Relaxed point defects in MgMoN2 (P63/mmc)

Each is one defect in a periodic cell, named by the atoms that it adds and removes. Nearby atoms may have rearranged, and its site needn't be the most stable one. Unless it was free, the lattice is the bulk crystal's, which may come from another functional.

One interstitial W atom (Mg24Mo24N48W, charge +4), loosely relaxed in r2SCAN:
97
Lattice="8.7278 5.039 0 0 10.078 0 0 0 10.5266" pbc="T T T"
W 1.905 1.918 0.049
Mg 5.794 5.005 0.007
Mg 4.364 7.477 0.009
Mg 3.112 9.82 0.018
Mg 5.874 10.042 0.016
Mg 7.243 12.691 0.003
Mg 8.679 15.01 0.026
Mg 7.04 7.406 0.139
Mg 8.639 10.615 0.115
N 2.861 3.23 1.264
N 1.456 5.856 1.347
N 4.358 5.835 1.353
N 7.266 5.822 1.378
N 0 8.348 1.368
N 2.921 8.337 1.374
N 5.783 8.377 1.386
N 1.38 10.798 1.447
N 4.382 10.875 1.364
N 7.218 10.932 1.399
N 5.823 13.422 1.362
N 8.605 8.372 1.468
Mo 1.422 4.164 2.645
Mo 4.357 4.169 2.622
Mo 2.91 6.673 2.643
Mo 5.8 6.679 2.667
Mo 8.681 6.684 2.702
Mo 1.448 9.169 2.676
Mo 4.363 9.2 2.662
Mo 7.235 9.219 2.698
Mo 2.909 11.705 2.674
Mo 5.806 11.735 2.66
Mo 8.72 11.736 2.673
Mo 7.266 14.243 2.66
N 2.907 3.33 3.9
N 1.457 5.843 3.92
N 4.358 5.833 3.924
N 2.915 8.356 3.94
N 4.362 10.889 3.936
N 5.801 13.42 3.93
N 8.727 13.408 3.948
N 7.254 5.841 3.956
N 5.801 8.365 3.955
N 8.717 8.377 3.965
N 1.452 10.875 3.961
N 7.262 10.912 3.952
Mg 2.935 5.027 5.241
Mg 1.484 2.501 5.252
Mg 0.017 5.043 5.253
Mg 5.838 5.024 5.274
Mg 1.481 7.543 5.268
Mg 4.389 7.538 5.276
Mg 7.284 7.538 5.278
Mg 0.019 10.062 5.28
Mg 2.937 10.054 5.274
Mg 5.843 10.063 5.276
Mg 4.388 12.588 5.261
Mg 7.29 12.595 5.275
N 1.51 4.22 6.537
N 0.048 1.656 6.608
N 4.42 4.206 6.591
N 0.036 6.748 6.595
N 2.967 6.731 6.594
N 5.872 6.71 6.627
N 1.508 9.244 6.62
N 4.425 9.222 6.613
N 7.311 9.243 6.595
N 2.972 11.748 6.584
N 5.876 11.759 6.603
N 7.314 14.295 6.617
Mo 0.067 3.379 7.773
Mo 2.978 3.391 7.838
Mo 1.507 5.921 7.842
Mo 4.409 5.879 7.891
Mo 7.315 5.876 7.916
Mo 0.049 8.428 7.889
Mo 2.966 8.396 7.892
Mo 5.881 8.385 7.907
Mo 1.524 10.914 7.877
Mo 4.461 10.9 7.869
Mo 7.332 10.933 7.888
Mo 5.866 13.442 7.887
N 1.532 4.301 9.059
N 0.046 6.804 9.149
N 3.086 11.777 9.096
N 4.393 4.189 9.175
N 2.944 6.72 9.169
N 5.848 6.695 9.189
N 1.521 9.248 9.198
N 4.456 9.206 9.177
N 7.388 9.238 9.212
N 5.893 11.744 9.175
N 7.3 14.29 9.187
N 0.18 1.703 9.276
Mg 0.262 3.496 10.182
Mg 2.901 5.023 10.498
Mg 1.522 7.593 10.521
Mg 4.554 12.582 10.517

One interstitial W atom (Mg24Mo24N48W, charge +2, atomic moments summing to 1.8 μB), loosely relaxed in r2SCAN:
97
Lattice="8.7278 5.039 0 0 10.078 0 0 0 10.5266" pbc="T T T"
Mg 2.934 5.062 0.001
Mg 4.289 7.516 -0.001
Mg 1.477 7.6 -0.001
Mg 3.02 9.928 0.002
Mg 5.867 10.04 0.013
Mg 4.629 12.54 0.013
Mg 7.314 12.647 0.003
W 2.155 2.291 0.126
Mg 0.001 5.363 0.122
Mg 6.859 7.365 0.108
N 0.02 8.399 1.346
N 1.458 10.892 1.306
N 1.492 5.894 1.367
N 4.386 5.877 1.36
N 7.274 5.854 1.351
N 2.922 8.38 1.357
N 5.782 8.412 1.38
N 8.668 8.471 1.444
N 4.417 10.894 1.381
N 7.261 10.943 1.378
N 5.853 13.44 1.367
N 2.979 3.435 1.474
Mo 0.001 1.685 2.649
Mo 1.476 9.225 2.648
Mo 7.298 14.275 2.643
Mo 2.953 1.704 2.684
Mo 1.459 4.231 2.693
Mo 4.406 4.221 2.675
Mo 0.016 6.736 2.664
Mo 2.925 6.719 2.653
Mo 5.825 6.716 2.665
Mo 4.373 9.228 2.663
Mo 7.263 9.255 2.689
Mo 5.84 11.756 2.665
N 1.467 5.894 3.949
N 4.381 5.881 3.945
N 7.288 5.87 3.927
N 0.018 8.4 3.935
N 2.918 8.389 3.94
N 1.476 10.913 3.92
N 5.847 13.439 3.944
N 0.001 3.36 3.955
N 2.937 3.373 3.97
N 5.814 8.39 3.951
N 4.383 10.904 3.95
N 7.285 10.931 3.953
Mg 1.475 2.499 5.242
Mg 7.27 7.536 5.246
Mg 0.014 10.056 5.242
Mg 0.012 5.037 5.26
Mg 2.927 5.032 5.27
Mg 5.835 5.019 5.266
Mg 1.469 7.545 5.269
Mg 4.371 7.541 5.271
Mg 2.924 10.055 5.256
Mg 5.832 10.061 5.269
Mg 4.39 12.581 5.268
Mg 7.292 12.583 5.27
N 8.725 6.666 6.531
N 1.485 4.187 6.565
N 4.382 4.169 6.595
N 0.017 6.693 6.606
N 2.918 6.695 6.601
N 5.81 6.685 6.588
N 1.468 9.198 6.585
N 4.384 9.194 6.597
N 7.269 9.22 6.574
N 2.939 11.715 6.561
N 5.853 11.725 6.599
N 7.281 14.234 6.587
Mo 0.008 3.316 7.743
Mo 2.936 3.319 7.845
Mo 7.254 5.827 7.844
Mo 1.457 10.867 7.829
Mo 4.359 5.839 7.881
Mo 1.472 5.859 7.883
Mo 0.013 8.374 7.882
Mo 2.921 8.369 7.882
Mo 5.828 8.353 7.885
Mo 4.413 10.862 7.858
Mo 7.3 10.888 7.894
Mo 5.833 13.403 7.883
N 2.966 11.671 9.041
N 8.664 6.637 9.074
N 1.481 4.146 9.177
N 4.369 4.147 9.181
N 0.021 6.728 9.18
N 2.905 6.693 9.182
N 5.772 6.654 9.161
N 1.474 9.232 9.17
N 4.403 9.195 9.177
N 7.327 9.166 9.195
N 5.871 11.706 9.174
N 7.277 14.257 9.169
Mg 0.092 3.167 10.126
Mg 0.001 0.006 10.5
Mg 5.797 4.967 10.518

One interstitial W atom (Mg24Mo24N48W), loosely relaxed in r2SCAN:
97
Lattice="8.7278 5.039 0 0 10.078 0 0 0 10.5266" pbc="T T T"
Mg 2.911 5.019 0.024
Mg 5.824 5.044 0.019
Mg 4.428 7.437 0.025
Mg 1.404 7.487 0.024
Mg 7.179 7.552 0.026
Mg 5.805 10.089 0.025
Mg 8.654 10.202 0.029
Mg 7.28 12.602 0.018
W 2.436 1.422 0.724
N 0.98 10.611 1.24
N 1.464 5.862 1.342
N 5.806 8.417 1.34
N 2.999 3.362 1.426
N 5.856 3.381 1.364
N 4.376 5.86 1.362
N 7.226 5.896 1.355
N 2.913 8.319 1.36
N 8.66 8.45 1.358
N 7.262 10.938 1.364
N 4.402 10.999 1.414
N 8.714 13.381 1.359
Mo 8.703 6.738 2.639
Mo 1.452 9.198 2.646
Mo 1.467 4.219 2.655
Mo 4.42 4.229 2.697
Mo 0.015 6.716 2.656
Mo 2.922 6.707 2.652
Mo 5.826 6.734 2.652
Mo 4.384 9.239 2.653
Mo 7.268 9.257 2.654
Mo 5.873 11.788 2.696
Mo 7.289 14.285 2.651
Mo 3.103 1.791 2.925
N 1.481 0.855 3.945
N 0.002 3.378 3.929
N 1.467 5.894 3.94
N 7.283 5.896 3.938
N 0.016 8.397 3.944
N 2.927 8.389 3.933
N 5.834 8.405 3.937
N 2.923 3.477 4.047
N 4.387 5.91 3.952
N 4.473 10.87 4.044
N 7.312 10.922 3.955
N 5.863 13.461 3.979
Mg 0.024 0.015 5.238
Mg 0.024 5.049 5.247
Mg 1.467 7.57 5.243
Mg 4.384 7.574 5.247
Mg 7.289 7.563 5.239
Mg 1.461 2.539 5.269
Mg 4.402 2.541 5.318
Mg 2.926 5.078 5.283
Mg 5.836 5.053 5.261
Mg 2.93 10.074 5.27
Mg 5.86 10.073 5.284
Mg 7.294 12.604 5.262
N 0.007 1.685 6.57
N 1.46 4.225 6.578
N 4.385 4.215 6.606
N 7.276 4.2 6.581
N 0.004 6.725 6.582
N 2.925 6.725 6.58
N 5.828 6.719 6.581
N 1.464 9.241 6.573
N 4.388 9.229 6.584
N 7.286 9.247 6.578
N 2.924 11.764 6.621
N 5.842 11.767 6.608
Mo 2.926 8.383 7.834
Mo 8.725 8.421 7.831
Mo 1.455 0.84 7.883
Mo 2.917 3.386 7.877
Mo 5.819 3.361 7.88
Mo 1.462 5.911 7.864
Mo 4.373 5.887 7.886
Mo 7.266 5.879 7.852
Mo 5.848 8.387 7.865
Mo 4.39 10.911 7.88
Mo 7.283 10.923 7.886
Mo 8.724 13.432 7.853
N 7.238 4.179 9.149
N 1.46 4.32 9.119
N 8.664 6.714 9.116
N 1.419 9.186 9.118
N 4.469 9.181 9.126
N 4.367 4.226 9.187
N 2.921 6.741 9.178
N 5.833 6.707 9.167
N 7.3 9.235 9.178
N 5.845 11.745 9.187
N 2.934 11.768 9.216
N 8.727 11.775 9.167
Mg 0.954 2.911 10.273
Mg 2.996 9.473 10.283
Mg 8.605 4.974 10.355
Mg 4.558 12.707 10.474

One interstitial W atom (Mg24Mo24N48W, charge -2), loosely relaxed in r2SCAN:
97
Lattice="8.7278 5.039 0 0 10.078 0 0 0 10.5266" pbc="T T T"
Mg 1.448 2.549 0.029
Mg 4.343 2.51 0.034
Mg 2.928 5.043 0.044
Mg 0.009 5.101 0.041
Mg 1.458 7.577 0.038
Mg 4.386 7.552 0.033
Mg 2.885 10.072 0.029
Mg 5.798 10.099 0.05
Mg 7.247 12.603 0.035
Mg 5.868 5.045 0.077
N 0.019 3.478 1.338
W 8.479 4.957 1.319
N 7.196 6.331 1.323
N 1.51 0.928 1.396
N 2.908 3.361 1.354
N 1.48 5.873 1.375
N 4.386 5.874 1.358
N 2.95 8.382 1.36
N 5.79 8.443 1.371
N 4.326 10.892 1.363
N 7.244 10.902 1.384
N 5.748 13.336 1.388
N 8.712 13.13 1.472
Mo 2.897 1.684 2.681
Mo 1.467 4.224 2.677
Mo 4.35 4.175 2.661
Mo 0.027 6.639 2.744
Mo 2.941 6.702 2.671
Mo 5.809 6.748 2.674
Mo 8.723 6.986 2.677
Mo 1.615 9.206 2.709
Mo 4.372 9.216 2.672
Mo 7.274 9.276 2.683
Mo 5.738 11.703 2.69
Mo 7.188 13.916 2.848
N 7.245 5.857 3.948
N 1.48 0.862 3.98
N 2.899 3.358 3.957
N 1.5 5.855 3.988
N 4.365 5.859 3.954
N 0.067 8.303 4.041
N 2.997 8.323 4.012
N 5.82 8.399 3.971
N 4.333 10.881 3.974
N 7.244 10.892 4
N 5.645 3.287 4.052
N 0.005 3.478 4.052
Mg 1.449 2.533 5.249
Mg 5.811 5.025 5.232
Mg 7.281 7.553 5.233
Mg 2.912 10.057 5.249
Mg 8.726 15.114 5.176
Mg 2.927 5.024 5.267
Mg 0.003 5.061 5.3
Mg 1.496 7.531 5.272
Mg 4.395 7.531 5.272
Mg 5.812 10.064 5.272
Mg 4.313 12.566 5.294
Mg 7.251 12.562 5.284
N 1.485 9.226 6.547
N 7.256 14.266 6.54
N 0.006 1.708 6.551
N 2.932 1.694 6.594
N 1.477 4.217 6.614
N 4.349 4.2 6.614
N 0.009 6.688 6.601
N 2.932 6.694 6.609
N 5.804 6.731 6.585
N 4.386 9.238 6.601
N 7.267 9.256 6.612
N 5.806 11.738 6.611
Mo 7.24 5.901 7.803
Mo 0.004 8.361 7.801
Mo 1.5 10.942 7.8
Mo 5.793 3.348 7.86
Mo 0.008 3.406 7.862
Mo 2.911 3.368 7.91
Mo 1.468 5.881 7.908
Mo 4.372 5.875 7.905
Mo 2.954 8.378 7.855
Mo 5.823 8.408 7.894
Mo 4.366 10.915 7.903
Mo 7.269 10.925 7.904
N 0.011 1.808 9.09
N 7.183 4.155 9.062
N 1.585 9.173 9.072
N 1.457 4.219 9.197
N 4.378 4.198 9.202
N 0.005 6.747 9.182
N 2.929 6.721 9.197
N 5.837 6.717 9.168
N 4.373 9.232 9.191
N 7.28 9.283 9.181
N 2.897 11.748 9.18
N 5.811 11.76 9.196
Mg 0.048 10.081 9.642
Mg 7.281 7.697 10.46

One interstitial W atom (Mg24Mo24N48W, charge -1, atomic moments summing to 0.9 μB), loosely relaxed in r2SCAN:
97
Lattice="8.7278 5.039 0 0 10.078 0 0 0 10.5266" pbc="T T T"
Mg 2.912 5.026 0.024
Mg 5.82 5.04 0.024
Mg 4.428 7.441 0.028
Mg 1.405 7.493 0.027
Mg 7.184 7.548 0.029
Mg 5.813 10.084 0.022
Mg 8.659 10.199 0.03
Mg 7.276 12.599 0.024
W 2.435 1.426 0.751
N 1.46 5.866 1.338
N 5.81 8.411 1.337
N 0.981 10.602 1.254
N 2.987 3.389 1.405
N 4.375 5.864 1.357
N 7.222 5.889 1.351
N 2.909 8.315 1.352
N 8.658 8.443 1.353
N 7.266 10.929 1.356
N 4.417 10.958 1.371
N 8.705 13.377 1.357
N 5.849 13.454 1.362
Mo 8.701 6.729 2.639
Mo 1.445 9.191 2.646
Mo 4.38 9.238 2.646
Mo 1.463 4.221 2.652
Mo 4.398 4.242 2.704
Mo 0.01 6.713 2.655
Mo 2.924 6.707 2.652
Mo 5.824 6.732 2.652
Mo 7.272 9.255 2.654
Mo 5.87 11.761 2.698
Mo 7.278 14.277 2.65
Mo 3.149 1.83 2.937
N 1.486 0.857 3.942
N 0.003 3.378 3.932
N 1.464 5.898 3.943
N 7.28 5.891 3.941
N 0.011 8.395 3.945
N 2.93 8.389 3.936
N 5.836 8.404 3.939
N 5.856 3.38 3.982
N 4.385 5.919 3.96
N 4.475 10.86 4.049
N 7.315 10.914 3.961
N 2.91 3.496 4.056
Mg 0.026 0.016 5.233
Mg 0.025 5.048 5.244
Mg 1.466 7.573 5.239
Mg 4.385 7.577 5.244
Mg 7.291 7.562 5.234
Mg 1.462 2.538 5.26
Mg 4.404 2.544 5.316
Mg 2.925 5.087 5.286
Mg 5.834 5.052 5.256
Mg 2.93 10.076 5.26
Mg 5.862 10.071 5.283
Mg 7.291 12.603 5.255
N 0.008 1.685 6.569
N 2.925 1.688 6.622
N 1.459 4.226 6.578
N 4.385 4.215 6.605
N 7.276 4.202 6.578
N 0.004 6.726 6.581
N 2.924 6.73 6.581
N 5.828 6.72 6.581
N 1.465 9.242 6.573
N 4.387 9.228 6.583
N 7.288 9.246 6.578
N 5.844 11.768 6.607
Mo 2.926 8.387 7.837
Mo 8.726 8.421 7.832
Mo 1.458 0.842 7.885
Mo 2.915 3.389 7.876
Mo 5.82 3.363 7.879
Mo 1.462 5.912 7.864
Mo 4.372 5.884 7.885
Mo 7.267 5.879 7.853
Mo 5.848 8.389 7.865
Mo 4.391 10.909 7.878
Mo 7.282 10.923 7.885
Mo 8.724 13.434 7.854
N 1.458 4.323 9.123
N 8.666 6.713 9.119
N 1.423 9.19 9.123
N 4.469 9.178 9.127
N 2.926 1.69 9.232
N 4.366 4.224 9.186
N 7.239 4.18 9.152
N 2.921 6.742 9.178
N 5.835 6.706 9.169
N 7.3 9.235 9.177
N 5.846 11.748 9.183
N 8.727 11.776 9.168
Mg 0.968 2.909 10.274
Mg 3.007 9.494 10.291
Mg 8.607 4.974 10.363
Mg 4.552 12.699 10.479

One interstitial W atom (Mg24Mo24N48W, charge +1, atomic moments summing to 0.9 μB), loosely relaxed in r2SCAN:
97
Lattice="8.7278 5.039 0 0 10.078 0 0 0 10.5266" pbc="T T T"
Mg 5.799 4.994 0
Mg 4.317 7.479 0.003
Mg 1.474 7.584 0
Mg 3.06 9.844 0.01
Mg 5.867 10.041 0.014
Mg 4.658 12.561 0.006
Mg 7.318 12.655 0.004
Mg 6.953 7.418 0.084
Mg 8.694 10.39 0.09
W 2.241 2.088 0.177
N 7.265 5.855 1.347
N 1.473 5.883 1.353
N 4.372 5.859 1.357
N 0.015 8.39 1.35
N 2.925 8.354 1.362
N 5.784 8.399 1.373
N 8.634 8.457 1.441
N 1.408 10.824 1.368
N 4.426 10.883 1.397
N 7.254 10.94 1.373
N 5.858 13.437 1.367
N 2.977 3.413 1.454
Mo 7.288 14.275 2.648
Mo 1.449 4.217 2.679
Mo 4.404 4.203 2.67
Mo 0.009 6.725 2.662
Mo 2.915 6.703 2.652
Mo 5.816 6.705 2.66
Mo 8.712 6.71 2.661
Mo 1.474 9.202 2.662
Mo 4.372 9.216 2.668
Mo 7.253 9.247 2.689
Mo 5.838 11.748 2.67
Mo 2.946 11.773 2.696
N 1.46 5.883 3.942
N 4.373 5.873 3.944
N 7.274 5.865 3.936
N 0.005 8.391 3.944
N 2.916 8.374 3.948
N 1.471 10.905 3.942
N 2.929 3.37 3.966
N 5.81 8.38 3.953
N 8.717 8.399 3.956
N 4.384 10.894 3.96
N 7.281 10.927 3.956
N 5.84 13.437 3.951
Mg 1.467 2.505 5.242
Mg 0.006 5.042 5.25
Mg 7.267 7.54 5.246
Mg 0.011 10.061 5.248
Mg 2.923 5.035 5.261
Mg 5.828 5.023 5.263
Mg 4.369 7.542 5.267
Mg 1.464 7.55 5.263
Mg 2.92 10.058 5.262
Mg 5.829 10.063 5.265
Mg 4.383 12.586 5.27
Mg 7.287 12.59 5.268
N 1.474 4.205 6.547
N 8.721 6.682 6.539
N 4.38 4.183 6.594
N 0.01 6.718 6.591
N 2.924 6.714 6.59
N 5.808 6.694 6.588
N 1.467 9.215 6.59
N 4.387 9.202 6.592
N 7.264 9.233 6.571
N 2.932 11.733 6.566
N 5.853 11.738 6.592
N 7.276 14.249 6.587
Mo 2.926 3.351 7.849
Mo 7.25 5.846 7.845
Mo 8.725 8.385 7.751
Mo 1.456 10.887 7.842
Mo 4.418 10.873 7.845
Mo 1.463 5.89 7.853
Mo 4.358 5.852 7.883
Mo 0.008 8.395 7.881
Mo 2.924 8.386 7.881
Mo 5.835 8.364 7.886
Mo 7.3 10.903 7.888
Mo 5.83 13.413 7.882
N 3.014 11.679 9.043
N 1.442 4.269 9.098
N 8.635 6.664 9.078
N 4.363 4.161 9.187
N 0.016 6.749 9.172
N 2.903 6.704 9.174
N 5.783 6.671 9.169
N 1.475 9.24 9.179
N 4.418 9.198 9.173
N 7.356 9.174 9.209
N 5.876 11.711 9.171
N 7.272 14.271 9.171
Mg 0.288 3.157 10.148
Mg 2.891 5.011 10.519
Mg 8.724 5.051 10.506

One interstitial W atom (Mg24Mo24N48W, charge +3, atomic moments summing to 0.9 μB), loosely relaxed in r2SCAN:
97
Lattice="8.7278 5.039 0 0 10.078 0 0 0 10.5266" pbc="T T T"
Mg 5.795 4.99 0.001
Mg 4.345 7.487 0.005
Mg 3.1 9.858 0.016
Mg 5.884 10.038 0.014
Mg 7.28 12.674 0.002
W 2.033 2.035 0.125
Mg 6.99 7.385 0.122
Mg 8.686 10.525 0.108
N 2.922 3.309 1.356
N 4.37 5.849 1.357
N 7.275 5.83 1.371
N 1.477 5.873 1.358
N 0.013 8.373 1.364
N 2.929 8.355 1.371
N 5.791 8.385 1.385
N 1.426 10.831 1.438
N 4.417 10.876 1.391
N 7.247 10.933 1.39
N 5.839 13.422 1.363
N 8.63 8.409 1.46
Mo 4.377 4.184 2.64
Mo 2.919 6.69 2.649
Mo 1.441 4.19 2.665
Mo 0.008 6.712 2.67
Mo 5.814 6.687 2.668
Mo 8.697 6.697 2.692
Mo 1.46 9.188 2.668
Mo 4.378 9.211 2.668
Mo 7.252 9.229 2.697
Mo 2.933 11.717 2.701
Mo 5.832 11.738 2.667
Mo 7.28 14.254 2.657
N 2.923 3.345 3.931
N 4.369 5.85 3.933
N 7.266 5.85 3.95
N 1.466 5.864 3.933
N 0.009 8.38 3.944
N 2.92 8.368 3.942
N 5.821 13.427 3.936
N 5.811 8.369 3.955
N 8.726 8.386 3.964
N 1.458 10.883 3.96
N 4.385 10.892 3.951
N 7.28 10.918 3.954
Mg 1.482 2.502 5.253
Mg 0.018 5.044 5.258
Mg 2.935 5.031 5.256
Mg 5.837 5.023 5.277
Mg 1.48 7.547 5.273
Mg 4.385 7.539 5.279
Mg 7.281 7.537 5.27
Mg 0.017 10.059 5.275
Mg 2.934 10.053 5.277
Mg 5.845 10.062 5.279
Mg 4.393 12.589 5.271
Mg 7.293 12.593 5.277
N 1.5 4.215 6.545
N 0.029 1.648 6.576
N 4.404 4.195 6.597
N 0.028 6.734 6.596
N 2.951 6.723 6.596
N 5.848 6.702 6.613
N 1.491 9.23 6.607
N 4.412 9.213 6.605
N 7.292 9.238 6.583
N 2.959 11.742 6.571
N 5.869 11.75 6.601
N 7.299 14.271 6.608
Mo 0.041 3.362 7.757
Mo 2.954 3.371 7.843
Mo 1.49 5.907 7.853
Mo 4.39 5.867 7.891
Mo 7.298 5.864 7.889
Mo 0.033 8.413 7.889
Mo 2.951 8.393 7.89
Mo 5.86 8.375 7.899
Mo 1.503 10.902 7.855
Mo 4.442 10.888 7.86
Mo 7.32 10.921 7.889
Mo 5.851 13.43 7.889
N 1.492 4.279 9.092
N 3.026 11.731 9.052
N 0.059 1.675 9.187
N 4.378 4.171 9.184
N 2.929 6.715 9.176
N 5.82 6.683 9.184
N 0.035 6.782 9.164
N 4.441 9.207 9.178
N 7.365 9.215 9.202
N 1.506 9.254 9.194
N 5.883 11.73 9.178
N 7.291 14.282 9.184
Mg 0.209 3.363 10.146
Mg 2.903 5.032 10.504
Mg 1.507 7.602 10.521
Mg 4.578 12.558 10.521
Mg 8.706 15.07 10.524

One interstitial W atom (Mg24Mo24N48W, charge +3, atomic moments summing to 1 μB), loosely relaxed in HSE06:
97
Lattice="8.7278 5.039 0 0 10.078 0 0 0 10.5266" pbc="T T T"
Mg 5.794 4.988 0.001
Mg 4.343 7.487 0.005
Mg 3.104 9.855 0.016
Mg 5.885 10.039 0.013
Mg 7.278 12.673 0.002
W 2.031 2.029 0.124
Mg 6.982 7.381 0.124
Mg 8.687 10.535 0.111
N 2.915 3.3 1.361
N 4.368 5.848 1.372
N 7.275 5.83 1.386
N 1.476 5.875 1.373
N 0.013 8.376 1.379
N 2.93 8.357 1.387
N 5.792 8.385 1.4
N 1.43 10.838 1.445
N 4.421 10.873 1.409
N 7.248 10.933 1.405
N 5.839 13.42 1.378
N 8.629 8.412 1.471
Mo 4.373 4.18 2.633
Mo 2.919 6.692 2.649
Mo 1.442 4.188 2.658
Mo 0.009 6.712 2.668
Mo 5.813 6.686 2.666
Mo 8.7 6.697 2.685
Mo 1.459 9.193 2.665
Mo 4.379 9.21 2.669
Mo 7.252 9.23 2.697
Mo 2.932 11.717 2.688
Mo 5.832 11.738 2.667
Mo 7.279 14.253 2.656
N 2.923 3.343 3.913
N 4.368 5.847 3.914
N 7.267 5.85 3.934
N 1.466 5.863 3.917
N 0.01 8.381 3.928
N 2.918 8.37 3.927
N 5.811 8.368 3.94
N 8.726 8.386 3.946
N 1.459 10.884 3.944
N 4.383 10.892 3.933
N 7.28 10.92 3.939
N 5.818 13.427 3.92
Mg 1.483 2.502 5.253
Mg 0.02 5.043 5.258
Mg 2.935 5.029 5.255
Mg 5.837 5.023 5.277
Mg 1.48 7.547 5.274
Mg 4.385 7.538 5.279
Mg 7.283 7.536 5.271
Mg 0.018 10.059 5.275
Mg 2.935 10.054 5.278
Mg 5.845 10.062 5.278
Mg 4.392 12.588 5.271
Mg 7.293 12.593 5.277
N 0.031 1.647 6.593
N 1.502 4.215 6.561
N 4.403 4.194 6.614
N 0.028 6.734 6.613
N 2.951 6.723 6.612
N 5.85 6.702 6.63
N 1.492 9.232 6.625
N 4.413 9.213 6.621
N 7.293 9.239 6.598
N 2.959 11.742 6.589
N 5.87 11.75 6.618
N 7.299 14.273 6.624
Mo 0.043 3.362 7.76
Mo 2.952 3.369 7.852
Mo 1.491 5.907 7.854
Mo 4.391 5.866 7.891
Mo 7.3 5.863 7.892
Mo 0.033 8.413 7.889
Mo 2.952 8.392 7.892
Mo 5.862 8.377 7.9
Mo 1.504 10.905 7.866
Mo 4.44 10.89 7.864
Mo 7.32 10.919 7.891
Mo 5.852 13.429 7.891
N 3.018 11.734 9.046
N 1.487 4.275 9.079
N 0.037 6.78 9.15
N 0.063 1.681 9.174
N 4.38 4.171 9.169
N 2.929 6.713 9.161
N 5.822 6.683 9.169
N 4.44 9.208 9.163
N 7.366 9.215 9.186
N 1.507 9.252 9.177
N 5.882 11.731 9.162
N 7.293 14.281 9.17
Mg 0.202 3.368 10.153
Mg 2.902 5.033 10.502
Mg 1.509 7.604 10.522
Mg 4.582 12.557 10.521
Mg 8.703 15.069 10.522

One interstitial W atom (Mg24Mo24N48W, charge +2, atomic moments summing to 1.9 μB), relaxed in HSE06:
97
Lattice="8.7278 5.039 0 0 10.078 0 0 0 10.5266" pbc="T T T"
Mg 2.932 5.058 0.001
Mg 4.287 7.516 0
Mg 1.478 7.601 0.001
Mg 3.021 9.925 0.004
Mg 5.866 10.04 0.012
Mg 4.632 12.54 0.013
Mg 7.314 12.648 0.004
W 2.159 2.293 0.121
Mg 0.002 5.37 0.124
Mg 6.851 7.362 0.111
N 1.463 10.898 1.324
N 1.492 5.894 1.383
N 4.383 5.875 1.375
N 7.273 5.854 1.367
N 0.02 8.4 1.362
N 2.924 8.379 1.374
N 5.784 8.411 1.396
N 4.421 10.89 1.399
N 7.262 10.942 1.393
N 5.853 13.439 1.383
N 2.974 3.425 1.488
N 8.666 8.471 1.455
Mo 0.002 1.686 2.642
Mo 1.477 9.229 2.643
Mo 7.297 14.275 2.644
Mo 1.459 4.227 2.687
Mo 4.403 4.218 2.673
Mo 0.017 6.735 2.662
Mo 2.926 6.719 2.654
Mo 5.824 6.714 2.664
Mo 4.374 9.227 2.664
Mo 7.263 9.255 2.689
Mo 2.952 11.781 2.672
Mo 5.839 11.756 2.665
N 0.001 3.359 3.938
N 1.468 5.894 3.933
N 4.381 5.88 3.93
N 7.289 5.871 3.911
N 0.019 8.401 3.918
N 2.917 8.39 3.923
N 5.814 8.389 3.936
N 1.477 10.915 3.903
N 4.381 10.906 3.932
N 7.285 10.932 3.937
N 5.847 13.44 3.929
N 2.937 3.371 3.953
Mg 1.476 2.498 5.24
Mg 7.271 7.536 5.245
Mg 0.016 10.056 5.24
Mg 0.013 5.037 5.26
Mg 2.928 5.03 5.27
Mg 5.835 5.019 5.266
Mg 1.469 7.545 5.269
Mg 4.37 7.541 5.27
Mg 2.924 10.057 5.255
Mg 5.832 10.061 5.267
Mg 4.389 12.58 5.268
Mg 7.293 12.584 5.27
N 8.725 6.665 6.547
N 1.487 4.186 6.581
N 4.381 4.167 6.613
N 0.018 6.694 6.623
N 2.917 6.694 6.618
N 5.81 6.686 6.604
N 1.469 9.199 6.602
N 4.384 9.194 6.613
N 7.268 9.22 6.589
N 2.938 11.716 6.578
N 5.854 11.724 6.615
N 7.282 14.234 6.603
Mo 0.007 3.316 7.745
Mo 7.255 5.827 7.844
Mo 1.457 10.871 7.836
Mo 2.934 3.318 7.854
Mo 4.36 5.839 7.881
Mo 1.472 5.858 7.885
Mo 0.014 8.375 7.883
Mo 2.922 8.369 7.884
Mo 5.828 8.355 7.886
Mo 4.41 10.863 7.859
Mo 7.3 10.887 7.894
Mo 5.834 13.402 7.884
N 2.961 11.675 9.031
N 8.664 6.644 9.06
N 5.776 6.654 9.146
N 1.472 4.147 9.158
N 4.372 4.149 9.163
N 0.021 6.727 9.164
N 2.907 6.691 9.166
N 1.476 9.232 9.155
N 4.401 9.195 9.16
N 7.328 9.165 9.178
N 5.87 11.706 9.158
N 7.28 14.259 9.155
Mg 0.087 3.169 10.132
Mg 0.005 0.01 10.503
Mg 5.797 4.966 10.519
